Relaxed structures from a DFT study of F on O's site in amorphous In-Ga-Zn oxide (In:Ga:Zn = 2:2:1)

They can include metastable forms and reference structures, such as a clean host or a free molecule. Learned potentials proposed many of the starting structures, and made any amorphous part.

A periodic cell (FGa28In28O97Zn14, charge +1), relaxed in r2SCAN:
168
Lattice="12.9777 0 0 0 12.9777 0 0 0 12.9777" pbc="T T T"
O 5.156 5.632 0.036
Ga 9.234 10.746 0.11
O 7.736 7.804 0.165
Ga 6.182 11.139 0.213
Zn 4.821 3.601 0.368
In 3.296 6.544 0.437
O 5.987 12.938 0.437
Zn 2.089 2.424 0.529
In 10.899 5.176 0.647
In 12.788 10.165 0.592
O 9.438 3.748 0.727
Ga 9.546 7.848 0.746
O 1.908 9.913 0.912
O 3.343 1.054 1.042
O 4.729 10.247 1.076
O 9.094 0.772 1.162
O 7.729 10.898 1.206
O 12.748 12.282 1.161
In 6.497 6.596 1.345
O 10.083 9.54 1.285
Ga 0.495 6.881 1.566
O 12.481 8.391 1.736
O 12.452 5.418 1.998
O 9.802 6.504 1.978
O 4.721 7.436 2.064
In 7.286 0.173 2.159
O 1.676 3.269 2.225
O 4.653 3.595 2.316
O 2.169 6.54 2.251
In 9.609 2.443 2.38
O 7.167 5.005 2.453
Zn 3.835 0.233 2.64
O 11.688 2.607 2.566
Ga 4.833 9.203 2.62
Ga 2.072 10.312 2.734
Ga 0.046 3.881 2.779
O 7.547 2.147 2.985
F 7.49 7.572 3.037
Zn 8.183 9.992 2.961
Ga 12.614 12.269 3.039
Ga 6.317 3.529 3.087
O 0.291 10.507 3.108
Ga 3.14 3.304 3.344
O 5.594 0.009 3.387
In 11.362 9.356 3.362
O 10.991 11.563 3.546
O 2.785 11.814 3.513
In 8.801 5.759 3.577
O 3.244 9.163 3.611
O 6.21 9.652 3.711
O 8.122 11.869 3.763
In 3.287 6.744 3.928
O 0.19 0.61 4.158
O 3.405 1.666 4.187
O 9.435 3.874 4.172
O 9.457 9.168 4.163
O 9.893 1.198 4.41
O 12.973 3.954 4.612
O 2.961 4.594 4.635
Ga 9.702 12.343 4.611
In 11.781 2.072 4.693
Zn 6.516 11.405 4.817
O 6.105 3.346 4.935
O 5.045 6.675 5.049
O 12.237 8.222 4.976
Zn 1.808 1.007 5.114
In 5.266 1.171 5.164
In 6.707 7.989 5.181
In 8.283 2.439 5.261
O 8.124 6.422 5.41
In 3.394 11.046 5.394
O 2.316 7.256 5.688
O 7.228 0.812 5.9
Zn 5.293 4.887 5.89
Ga 0.902 8.36 5.889
Zn 9.209 9.882 5.972
O 5.14 12.088 5.976
O 7.253 9.807 6.137
Ga 12.309 4.559 6.241
O 1.486 10.066 6.186
O 9.753 11.696 6.333
Ga 2.33 4.042 6.373
O 2.264 12.591 6.416
O 10.909 5.756 6.487
Ga 11.394 7.536 6.517
O 11.637 2.888 6.607
O 1.743 2.289 6.685
O 4.143 9.563 6.695
Zn 3.951 7.488 6.789
In 8.804 5.158 6.901
O 12.017 12.931 7.037
O 0.886 4.986 7.142
O 8.784 3.156 7.181
O 3.888 4.478 7.224
O 10.049 8.574 7.158
In 0.549 11.639 7.221
O 4.843 1.569 7.311
O 5.873 7.673 7.389
O 0.014 7.756 7.444
O 6.518 4.857 7.592
In 6.594 0.357 7.828
In 6.001 9.789 7.835
In 2.973 0.921 8.005
Ga 10.347 12.587 7.958
In 12.567 1.802 8.096
In 2.778 9.776 8.291
O 8.56 0.01 8.541
In 5.246 3.331 8.472
Ga 6.506 6.429 8.548
O 8.403 6.437 8.548
O 2.906 7.611 8.635
In 1.146 6.443 8.657
Ga 9.164 8.18 8.674
O 1.115 0.547 9.026
O 10.77 1.188 9.007
O 0.953 10.503 8.956
O 6.297 11.596 8.961
O 3.383 11.95 8.982
In 8.977 2.259 9.127
O 7.787 9.299 9.146
O 6.787 2.02 9.305
O 10.474 11.196 9.335
O 4.542 9.624 9.489
O 3.159 2.489 9.629
O 12.918 3.035 9.773
In 8.325 11.328 9.918
O 10.129 3.907 10
O 4.914 4.611 10.097
O 10.051 7.524 10.102
Zn 4.129 7.848 10.217
Ga 4.805 11.408 10.226
O 1.913 5.238 10.291
Zn 9.404 5.659 10.286
O 12.781 6.776 10.32
O 6.06 7.143 10.258
In 1.703 11.925 10.324
Zn 1.424 2.022 10.426
Ga 3.265 4.044 10.643
O 4.914 0.206 10.899
Ga 11.505 3.074 10.936
Ga 11.377 11.098 10.903
Ga 11.522 7.833 11.12
In 7.227 8.658 11.239
Zn 6.115 5.413 11.325
In 6.668 1.144 11.408
O 8.681 2.088 11.386
O 12.94 11.97 11.415
Ga 0.535 5.526 11.488
O 8.918 9.86 11.512
O 6.019 10.384 11.546
O 7.993 5.183 11.553
O 8.121 12.561 11.597
O 12.008 9.513 11.684
O 3.255 11.278 11.666
O 11.264 1.532 12.071
O 12.205 4.38 12.128
O 3.642 8.148 12.079
O 1.177 1.36 12.197
Ga 9.567 0.653 12.338
Ga 8.167 3.572 12.396
O 10.529 11.899 12.42
O 3.091 3.838 12.48
Zn 4.04 0.182 12.578
Ga 12.65 0.405 12.626
O 6.448 2.888 12.641
O 10.76 6.998 12.586
O 1.214 6.553 12.849
Ga 3.391 9.821 12.776

A periodic cell (FGa28In28O97Zn14, charge +1), relaxed in HSE06:
168
Lattice="12.9777 0 0 0 12.9777 0 0 0 12.9777" pbc="T T T"
O 5.124 5.645 0.026
O 7.731 7.777 0.142
Ga 9.239 10.721 0.109
Ga 6.195 11.151 0.211
Zn 4.82 3.616 0.357
Zn 2.097 2.372 0.538
In 3.317 6.628 0.47
O 5.997 12.942 0.458
In 10.907 5.176 0.648
In 12.813 10.157 0.593
O 9.447 3.754 0.711
Ga 9.534 7.826 0.745
O 1.917 9.938 0.928
O 3.277 0.951 1.066
O 4.735 10.267 1.08
O 9.088 0.787 1.158
O 7.738 10.9 1.195
O 12.725 12.257 1.15
In 6.495 6.589 1.324
O 10.059 9.512 1.285
Ga 0.506 6.882 1.573
O 12.505 8.405 1.75
O 12.467 5.417 1.981
O 9.794 6.481 1.972
O 4.747 7.457 2.026
In 7.294 0.184 2.16
O 1.678 3.26 2.229
O 4.659 3.56 2.307
O 2.182 6.57 2.265
In 9.605 2.453 2.366
O 7.149 5.01 2.438
O 11.677 2.624 2.564
Ga 4.84 9.21 2.614
Zn 3.852 0.214 2.672
Ga 0.05 3.881 2.773
Ga 2.083 10.3 2.761
O 7.555 2.152 2.971
F 7.49 7.571 3.02
Zn 8.207 10.001 2.956
Ga 12.617 12.269 3.033
Ga 6.32 3.522 3.076
O 0.307 10.517 3.128
Ga 3.146 3.303 3.341
O 5.62 0.024 3.406
In 11.387 9.365 3.381
O 11.003 11.564 3.546
In 8.78 5.749 3.56
O 3.248 9.118 3.584
O 2.829 11.771 3.555
O 6.215 9.649 3.706
O 8.133 11.878 3.751
In 3.267 6.761 3.953
O 0.189 0.621 4.141
O 9.412 3.874 4.146
O 3.424 1.67 4.191
O 9.486 9.179 4.156
O 9.901 1.205 4.417
O 12.948 3.966 4.6
O 2.959 4.603 4.622
Ga 9.71 12.348 4.601
In 11.782 2.081 4.674
Zn 6.503 11.41 4.782
O 6.115 3.357 4.921
O 5.042 6.695 5.037
O 12.248 8.238 5.001
Zn 1.809 1.021 5.113
In 5.277 1.188 5.174
In 6.702 7.99 5.173
In 8.297 2.452 5.26
O 8.117 6.418 5.391
In 3.398 11.083 5.451
O 2.315 7.279 5.704
O 7.225 0.857 5.914
Zn 5.314 4.905 5.878
Ga 0.902 8.377 5.924
Zn 9.207 9.869 5.97
O 5.161 12.104 5.98
O 7.247 9.782 6.139
O 1.49 10.077 6.225
Ga 12.329 4.547 6.251
O 9.745 11.689 6.313
Ga 2.354 4.051 6.371
O 2.255 12.608 6.429
O 10.926 5.749 6.491
Ga 11.402 7.529 6.528
O 11.685 2.864 6.597
O 1.788 2.304 6.659
O 4.138 9.59 6.72
Zn 3.943 7.511 6.803
In 8.812 5.188 6.895
O 0.905 4.994 7.141
O 12.005 12.887 7.073
O 8.804 3.193 7.167
O 3.915 4.48 7.208
O 10.05 8.56 7.162
O 4.847 1.569 7.322
In 0.566 11.65 7.257
O 5.86 7.68 7.393
O 0.015 7.743 7.461
O 6.529 4.876 7.595
In 6.587 0.347 7.82
In 6.004 9.788 7.837
In 2.962 0.95 8.005
Ga 10.316 12.551 7.952
In 12.509 1.761 8.118
In 2.781 9.781 8.315
In 5.272 3.339 8.446
Ga 6.514 6.448 8.544
O 8.407 6.453 8.542
O 8.532 12.94 8.526
In 1.15 6.437 8.672
O 2.891 7.622 8.652
Ga 9.176 8.192 8.689
O 1.096 0.536 9.004
O 10.709 1.168 8.977
O 0.97 10.507 8.974
O 6.28 11.59 8.953
O 3.371 11.974 8.993
In 8.966 2.273 9.11
O 7.784 9.294 9.155
O 6.804 2.02 9.28
O 10.453 11.181 9.348
O 4.538 9.638 9.491
O 3.121 2.469 9.61
O 12.873 2.997 9.768
In 8.309 11.329 9.925
O 10.115 3.897 10.01
O 4.916 4.567 10.089
O 10.088 7.512 10.084
Zn 4.126 7.869 10.228
Ga 4.796 11.426 10.219
O 1.909 5.205 10.291
Zn 9.394 5.658 10.282
O 6.054 7.143 10.256
In 1.696 11.938 10.325
Zn 1.394 2.013 10.422
O 12.821 6.795 10.351
Ga 3.267 4.008 10.63
O 4.934 0.207 10.919
Ga 11.365 11.09 10.909
Ga 11.49 3.077 10.953
Ga 11.533 7.827 11.131
In 7.204 8.668 11.242
Zn 6.097 5.405 11.316
In 6.671 1.161 11.391
O 8.676 2.087 11.378
O 12.925 11.968 11.395
O 7.978 5.175 11.536
Ga 0.558 5.527 11.505
O 8.89 9.858 11.509
O 6.005 10.384 11.555
O 8.102 12.573 11.582
O 11.998 9.513 11.706
O 3.242 11.294 11.659
O 11.249 1.521 12.066
O 12.204 4.394 12.12
O 3.624 8.188 12.085
O 1.146 1.347 12.192
Ga 9.55 0.648 12.335
Ga 8.172 3.572 12.382
O 3.108 3.726 12.442
O 10.505 11.893 12.41
Zn 4.053 0.166 12.597
Ga 12.631 0.387 12.616
O 6.451 2.897 12.621
O 10.759 6.992 12.588
Ga 3.394 9.86 12.784
O 1.248 6.535 12.871

A periodic cell (FGa28In28O97Zn14, charge -1), relaxed in r2SCAN:
168
Lattice="12.9777 0 0 0 12.9777 0 0 0 12.9777" pbc="T T T"
O 1.194 6.524 0.117
O 7.606 7.705 0.143
Ga 9.168 10.738 0.115
In 3.253 6.22 0.168
Ga 6.128 11.238 0.157
O 5.959 0.078 0.374
Zn 4.98 3.733 0.423
Zn 2.185 2.429 0.59
In 12.886 10.256 0.581
O 9.47 3.801 0.728
In 10.953 5.241 0.706
Ga 9.362 7.774 0.76
O 1.923 9.744 0.893
O 4.713 10.334 1.019
O 3.118 0.809 1.052
O 9.097 0.836 1.137
O 12.816 12.35 1.147
O 7.662 11.078 1.158
O 9.716 9.489 1.403
O 12.158 8.483 1.496
In 6.004 6.815 1.592
Ga 0.415 7.146 1.74
O 9.837 6.498 2.013
In 7.278 0.198 2.123
O 12.522 5.538 2.074
O 3.804 6.029 2.124
O 1.714 3.346 2.231
O 4.711 3.216 2.268
In 9.634 2.474 2.37
O 6.967 5.115 2.469
Ga 5.125 9.114 2.454
Zn 3.734 0.019 2.645
O 11.722 2.706 2.568
Ga 0.091 3.97 2.814
Ga 2.062 9.786 2.806
Zn 8.266 10.005 2.909
O 7.572 2.163 2.986
O 1.482 7.82 3.043
O 0.281 10.413 2.971
Ga 12.759 12.215 3.032
Ga 6.318 3.532 3.082
F 7.642 7.609 3.105
Ga 3.201 3.295 3.335
In 11.348 9.352 3.323
O 5.561 12.95 3.322
O 2.659 11.557 3.44
In 8.695 5.748 3.519
O 11.084 11.6 3.534
O 3.641 9.103 3.61
O 6.381 9.726 3.67
O 8.182 11.93 3.724
In 3.181 6.778 3.9
O 9.39 3.893 4.145
O 0.232 0.597 4.158
O 3.378 1.607 4.164
O 9.515 9.262 4.229
O 9.94 1.229 4.393
Ga 9.766 12.358 4.565
In 11.833 2.083 4.666
O 0.016 3.986 4.651
O 2.954 4.533 4.661
Zn 6.555 11.419 4.757
O 6.081 3.334 4.929
O 5.058 6.699 5.014
O 12.174 8.165 4.964
Zn 1.832 0.979 5.144
In 5.252 1.143 5.108
In 6.734 8.017 5.144
In 8.287 2.429 5.236
In 3.45 10.955 5.274
O 8.131 6.418 5.409
Zn 5.28 4.915 5.85
O 2.335 7.144 5.765
Ga 0.887 8.226 5.771
O 7.216 0.808 5.865
O 5.141 12.067 5.906
Zn 9.222 9.936 6.004
O 1.476 9.955 6.006
O 7.271 9.814 6.162
Ga 12.317 4.543 6.302
O 9.796 11.753 6.315
Ga 2.338 4.017 6.394
O 2.286 12.507 6.387
Ga 11.367 7.527 6.527
O 11.684 2.842 6.607
O 10.913 5.73 6.554
O 1.755 2.249 6.721
Zn 3.995 7.465 6.743
O 4.151 9.546 6.68
In 8.788 5.148 6.884
In 0.543 11.498 7.024
O 12.092 12.88 7.087
O 8.8 3.138 7.164
O 3.903 4.467 7.224
O 0.896 4.933 7.229
O 10.058 8.607 7.17
O 4.845 1.547 7.298
O 0.024 7.706 7.406
O 5.886 7.666 7.383
O 6.53 4.848 7.57
In 6.614 0.364 7.804
In 6.013 9.776 7.834
In 2.999 0.848 7.984
Ga 10.377 12.588 7.96
In 12.636 1.77 8.104
In 2.802 9.74 8.255
O 8.575 0.015 8.529
In 5.247 3.33 8.465
Ga 6.522 6.419 8.534
O 8.417 6.444 8.532
O 2.909 7.596 8.65
In 1.142 6.46 8.701
Ga 9.159 8.189 8.671
O 0.957 10.478 8.838
O 6.289 11.609 8.937
O 10.808 1.182 8.979
O 3.392 11.907 8.951
O 1.197 0.589 9.096
In 9.014 2.261 9.121
O 7.791 9.303 9.162
O 6.796 2.016 9.292
O 10.47 11.219 9.362
O 4.56 9.603 9.469
O 3.223 2.548 9.64
O 12.964 3.054 9.762
O 10.22 3.899 9.944
In 8.307 11.325 9.914
O 10.193 7.508 9.978
O 4.974 4.649 10.089
Zn 9.525 5.669 10.233
O 6.08 7.162 10.219
Zn 4.15 7.824 10.206
Ga 4.791 11.389 10.214
In 1.678 11.858 10.256
Zn 1.496 2.068 10.424
O 1.969 5.325 10.44
O 12.861 6.877 10.447
Ga 3.333 4.087 10.657
O 4.876 0.197 10.896
Ga 11.564 3.093 10.938
Ga 11.356 11.139 10.942
Ga 11.494 7.883 11.181
Zn 6.245 5.466 11.303
In 7.196 8.65 11.293
In 6.658 1.165 11.391
O 8.729 2.097 11.352
O 8.097 5.131 11.401
O 12.948 12.019 11.412
O 8.911 9.853 11.508
O 6.044 10.439 11.498
Ga 0.543 5.603 11.606
O 3.208 11.166 11.596
O 8.126 12.592 11.562
O 12.014 9.565 11.693
O 11.287 1.536 12.052
O 3.655 8.051 12.069
O 1.152 1.549 12.215
O 12.215 4.419 12.156
Ga 9.581 0.661 12.327
Ga 8.237 3.595 12.358
O 3.174 3.932 12.527
O 10.608 6.987 12.536
O 10.505 11.885 12.472
Zn 4.004 0.191 12.571
Ga 12.718 0.477 12.628
O 6.513 2.923 12.593
Ga 3.395 9.741 12.767
O 5.289 5.661 12.929

A periodic cell (FGa28In28O97Zn14, charge -1), relaxed in HSE06:
168
Lattice="12.9777 0 0 0 12.9777 0 0 0 12.9777" pbc="T T T"
O 1.193 6.52 0.118
O 7.614 7.697 0.12
Ga 9.173 10.728 0.11
Ga 6.143 11.23 0.149
In 3.247 6.225 0.184
O 5.965 0.063 0.38
Zn 4.972 3.731 0.421
Zn 2.179 2.421 0.597
In 12.892 10.247 0.593
O 9.471 3.797 0.714
In 10.943 5.239 0.697
Ga 9.358 7.766 0.761
O 1.925 9.765 0.893
O 4.731 10.31 1.001
O 3.133 0.813 1.055
O 9.089 0.85 1.13
O 7.674 11.088 1.147
O 12.8 12.333 1.135
O 9.705 9.479 1.388
O 12.166 8.503 1.53
In 6.004 6.806 1.583
Ga 0.407 7.144 1.74
O 12.517 5.532 2.05
O 9.814 6.472 1.999
In 7.284 0.202 2.115
O 3.785 6.029 2.127
O 1.704 3.338 2.245
O 4.708 3.232 2.274
In 9.623 2.483 2.361
Ga 5.141 9.102 2.444
O 6.957 5.119 2.475
O 11.704 2.714 2.569
Zn 3.744 0.03 2.659
Ga 0.081 3.971 2.808
Ga 2.077 9.785 2.805
Zn 8.287 10.008 2.908
O 7.571 2.164 2.972
O 1.484 7.821 3.025
O 0.302 10.433 2.986
Ga 12.757 12.227 3.024
Ga 6.318 3.529 3.081
F 7.66 7.613 3.121
Ga 3.199 3.301 3.341
O 5.581 12.972 3.327
In 11.387 9.371 3.357
In 8.684 5.739 3.512
O 2.703 11.535 3.455
O 11.096 11.609 3.538
O 3.65 9.073 3.578
O 6.392 9.723 3.658
O 8.188 11.939 3.713
In 3.188 6.803 3.89
O 0.232 0.613 4.144
O 9.367 3.887 4.126
O 3.39 1.611 4.171
O 9.553 9.286 4.224
O 9.941 1.233 4.403
O 12.962 3.995 4.639
Ga 9.768 12.36 4.561
In 11.828 2.09 4.651
O 2.952 4.531 4.668
Zn 6.53 11.431 4.704
O 6.086 3.334 4.923
O 5.061 6.709 5.021
O 12.191 8.174 4.984
Zn 1.831 0.992 5.15
In 5.255 1.15 5.117
In 6.734 8.008 5.137
In 8.29 2.431 5.234
In 3.437 10.979 5.308
O 8.13 6.405 5.402
O 2.343 7.168 5.747
Ga 0.896 8.24 5.798
O 7.204 0.84 5.883
Zn 5.289 4.916 5.851
O 5.14 12.076 5.885
Zn 9.22 9.923 6.006
O 1.473 9.968 6.029
O 7.27 9.774 6.162
Ga 12.334 4.532 6.309
O 9.791 11.749 6.304
Ga 2.356 4.018 6.401
O 2.28 12.518 6.399
Ga 11.38 7.518 6.535
O 11.729 2.821 6.598
O 10.929 5.723 6.555
O 1.785 2.255 6.719
Zn 3.993 7.484 6.737
O 4.145 9.569 6.695
In 8.797 5.16 6.879
O 8.812 3.159 7.15
In 0.564 11.501 7.062
O 12.09 12.84 7.123
O 3.923 4.455 7.225
O 0.911 4.943 7.226
O 10.072 8.595 7.177
O 4.846 1.541 7.32
O 0.031 7.696 7.418
O 5.872 7.669 7.396
O 6.537 4.854 7.586
In 6.612 0.363 7.808
In 6.022 9.768 7.832
In 2.994 0.865 7.993
Ga 10.356 12.565 7.957
In 12.602 1.734 8.119
In 2.818 9.739 8.277
In 5.26 3.334 8.465
Ga 6.533 6.429 8.53
O 8.426 6.452 8.521
O 8.556 12.963 8.523
In 1.146 6.46 8.709
O 2.899 7.603 8.659
Ga 9.171 8.193 8.679
O 10.764 1.174 8.945
O 0.985 10.473 8.853
O 6.282 11.6 8.918
O 3.389 11.92 8.963
O 1.192 0.579 9.088
In 9.004 2.268 9.107
O 7.798 9.301 9.162
O 6.808 2.018 9.279
O 10.46 11.216 9.373
O 4.564 9.608 9.47
O 3.203 2.54 9.658
O 12.93 3.017 9.757
O 10.203 3.889 9.942
In 8.299 11.325 9.915
O 10.185 7.507 9.997
O 4.966 4.628 10.092
Zn 9.506 5.662 10.228
O 6.089 7.161 10.219
Zn 4.157 7.832 10.212
Ga 4.797 11.396 10.206
In 1.683 11.86 10.259
Zn 1.471 2.059 10.426
O 1.944 5.303 10.428
O 12.867 6.891 10.452
Ga 3.324 4.082 10.657
O 4.898 0.191 10.903
Ga 11.546 3.094 10.941
Ga 11.352 11.141 10.946
Ga 11.496 7.886 11.187
O 8.722 2.096 11.345
Zn 6.232 5.465 11.305
In 7.199 8.654 11.29
In 6.661 1.167 11.384
O 8.085 5.121 11.399
O 12.942 12.029 11.387
O 8.897 9.865 11.5
O 6.049 10.433 11.493
O 8.117 12.603 11.546
Ga 0.538 5.611 11.607
O 3.206 11.17 11.598
O 12.009 9.571 11.709
O 11.277 1.53 12.044
O 12.198 4.433 12.139
O 3.631 8.047 12.072
O 1.135 1.545 12.224
Ga 9.569 0.661 12.323
Ga 8.231 3.587 12.351
O 3.166 3.939 12.524
O 10.491 11.889 12.462
Zn 4.02 0.167 12.584
Ga 12.705 0.468 12.616
O 6.507 2.918 12.58
O 10.629 6.998 12.555
Ga 3.395 9.742 12.765
O 5.275 5.663 12.932
